Relaxed surfaces of CsSi3Ni3Cl6Y6 (P-62m)

Miller indices refer to the conventional cell with roughly a = 7.0 Å, c = 11.7 Å. A slab's termination, or an adsorbate's site, needn't be the most stable one. Unless it was free, the lattice is the bulk crystal's, which may come from another functional.

A (0001) slab (12 Cl, 2 Cs, 6 Ni, 6 Si and 12 Y atoms, net moment 2.4 μB), relaxed in r2SCAN+rVV10:
38
Lattice="6.8473 0 0 0 11.8599 0 0 0 28.7448" pbc="T T F"
Cs 0.013 0 8.438
Cl 2.317 0 10.731
Cl 5.702 1.965 10.755
Cl 2.274 3.921 10.802
Cl 5.701 5.93 10.821
Cl 2.274 7.939 10.802
Cl 5.702 9.895 10.755
Y 4.553 3.968 12.545
Y 1.139 5.93 12.53
Y 4.553 7.892 12.545
Y 4.564 0 12.577
Y 1.15 1.992 12.565
Y 1.15 9.868 12.565
Ni 2.281 0 14.342
Ni 5.704 1.977 14.349
Ni 5.704 9.883 14.349
Si 6.846 0 14.371
Si 3.423 1.976 14.378
Ni 2.281 3.953 14.396
Si 6.846 3.954 14.367
Si 3.422 5.93 14.374
Ni 5.705 5.93 14.403
Ni 2.281 7.907 14.396
Si 6.846 7.906 14.367
Si 3.423 9.884 14.378
Y 4.562 0 16.215
Y 1.13 1.962 16.2
Y 4.574 3.938 16.18
Y 1.14 5.93 16.168
Y 4.574 7.922 16.18
Y 1.13 9.898 16.2
Cl 2.278 0 17.923
Cl 5.697 2.009 17.942
Cl 5.697 9.851 17.942
Cl 2.278 3.965 17.99
Cl 5.741 5.93 18.013
Cl 2.278 7.894 17.99
Cs 3.436 5.93 20.307

A (10-12) slab (18 Cl, 3 Cs, 9 Ni, 9 Si and 18 Y atoms, net moment 3 μB), relaxed in r2SCAN+rVV10:
57
Lattice="6.8473 0 0 0 17.1332 0 0 0 32.7658" pbc="T T F"
Cl 2.513 16.027 8.386
Y 4.495 0.311 9.51
Cl 5.713 14.894 9.678
Si 6.792 1.773 10.518
Ni 2.219 1.595 10.69
Y 1.12 16.156 10.735
Cl 2.26 13.468 11.141
Y 4.478 2.82 11.852
Si 3.404 0.265 12.102
Ni 5.682 0.329 12.062
Cs 0.067 8.931 12.23
Y 4.552 14.73 12.256
Cl 5.704 12.062 12.501
Y 1.109 1.697 13.22
Cl 2.495 4.21 13.183
Ni 2.261 16.095 13.511
Si 6.836 16.111 13.491
Y 1.128 13.426 13.697
Cl 2.279 10.73 13.923
Cl 5.712 2.937 14.478
Y 4.561 0.275 14.765
Si 3.414 14.745 14.942
Ni 5.699 14.743 14.941
Y 4.55 12.065 15.15
Cl 5.698 9.371 15.335
Cl 2.269 1.565 15.965
Y 1.127 16.069 16.168
Cs 3.455 4.819 16.383
Ni 2.272 13.385 16.383
Si 6.833 13.385 16.383
Y 1.127 10.702 16.598
Cl 2.269 8.072 16.801
Cl 5.698 0.266 17.431
Y 4.55 14.706 17.616
Si 3.414 12.026 17.824
Ni 5.699 12.028 17.825
Y 4.561 9.363 18.001
Cl 5.712 6.701 18.287
Cl 2.279 16.041 18.843
Y 1.128 13.345 19.069
Ni 2.261 10.675 19.255
Si 6.836 10.659 19.275
Y 1.109 7.94 19.545
Cl 2.495 5.428 19.582
Cl 5.704 14.709 20.265
Cs 0.067 0.706 20.536
Y 4.552 12.041 20.51
Ni 5.682 9.309 20.704
Si 3.404 9.373 20.663
Y 4.478 6.817 20.913
Cl 2.26 13.303 21.625
Y 1.12 10.615 22.03
Ni 2.219 8.043 22.076
Si 6.792 7.864 22.247
Cl 5.713 11.876 23.088
Y 4.495 9.327 23.256
Cl 2.513 10.744 24.38

A (11-23) slab (24 Cl, 4 Cs, 12 Ni, 12 Si and 24 Y atoms, net moment 2.7 μB), relaxed in r2SCAN+rVV10 with the first 28 atoms held:
76
Lattice="11.8599 0 0 5.9299 16.0742 0 0 0 26.5769" pbc="T T F"
Cl 5.93 12.233 11.166
Cl 9.881 12.236 11.162
Cl 13.839 12.236 11.162
Y 7.908 14.33 11.421
Y 11.86 14.331 11.419
Y 15.812 14.33 11.421
Si 3.953 0.381 11.702
Si 7.907 0.381 11.702
Si 11.86 0.381 11.702
Cs 5.93 7.324 13.018
Cl 1.979 3.872 13.116
Cl 5.93 3.869 13.12
Cl 9.881 3.872 13.116
Ni 5.93 14.996 13.458
Ni 9.883 14.996 13.457
Ni 13.837 14.996 13.457
Y 1.978 1.046 13.739
Y 5.93 1.047 13.737
Y 9.882 1.046 13.739
Cl 3.951 10.048 13.796
Cl 7.909 10.048 13.796
Cl 11.86 10.045 13.799
Y 5.93 12.144 14.053
Y 9.882 12.142 14.055
Y 13.838 12.142 14.055
Si 7.907 14.267 14.335
Si 11.86 14.267 14.335
Si 15.813 14.267 14.335
Ni 3.952 3.304 8.258
Ni 7.908 3.304 8.258
Ni 11.86 3.311 8.274
Cl 11.86 14.437 8.53
Cl 7.913 14.466 8.528
Cl 15.807 14.466 8.528
Y 5.93 5.207 8.642
Y 9.94 5.232 8.591
Y 13.779 5.232 8.591
Y 3.952 0.386 8.851
Y 7.908 0.386 8.851
Y 11.86 0.392 8.851
Si 1.978 2.52 9.038
Si 5.93 2.518 9.027
Si 9.882 2.52 9.038
Cl 3.919 6.14 10.449
Cl 7.941 6.14 10.449
Cs 11.86 9.552 10.359
Cl 11.86 6.066 10.594
Ni 1.981 1.111 10.811
Ni 5.93 1.105 10.799
Ni 9.879 1.111 10.811
Y 11.86 3.239 11.098
Y 3.965 3.258 11.086
Y 7.895 3.258 11.086
Cs 11.86 5.338 15.536
Cl 3.972 1.765 15.614
Cl 7.888 1.765 15.614
Cl 11.86 1.786 15.582
Ni 7.905 12.771 16.11
Ni 11.86 12.773 16.112
Ni 15.814 12.771 16.11
Cl 5.93 8.016 16.46
Y 5.93 14.882 16.475
Y 9.869 14.853 16.454
Y 13.851 14.853 16.454
Cl 9.897 8.017 16.557
Cl 13.823 8.017 16.557
Y 3.948 9.996 16.564
Y 7.912 9.996 16.564
Y 11.86 10.005 16.577
Si 5.93 11.953 16.886
Si 9.882 11.952 16.885
Si 13.838 11.952 16.885
Cs 5.93 3.049 18.026
Cl 7.924 15.919 18.004
Cl 15.795 15.919 18.004
Cl 11.86 15.839 18.1
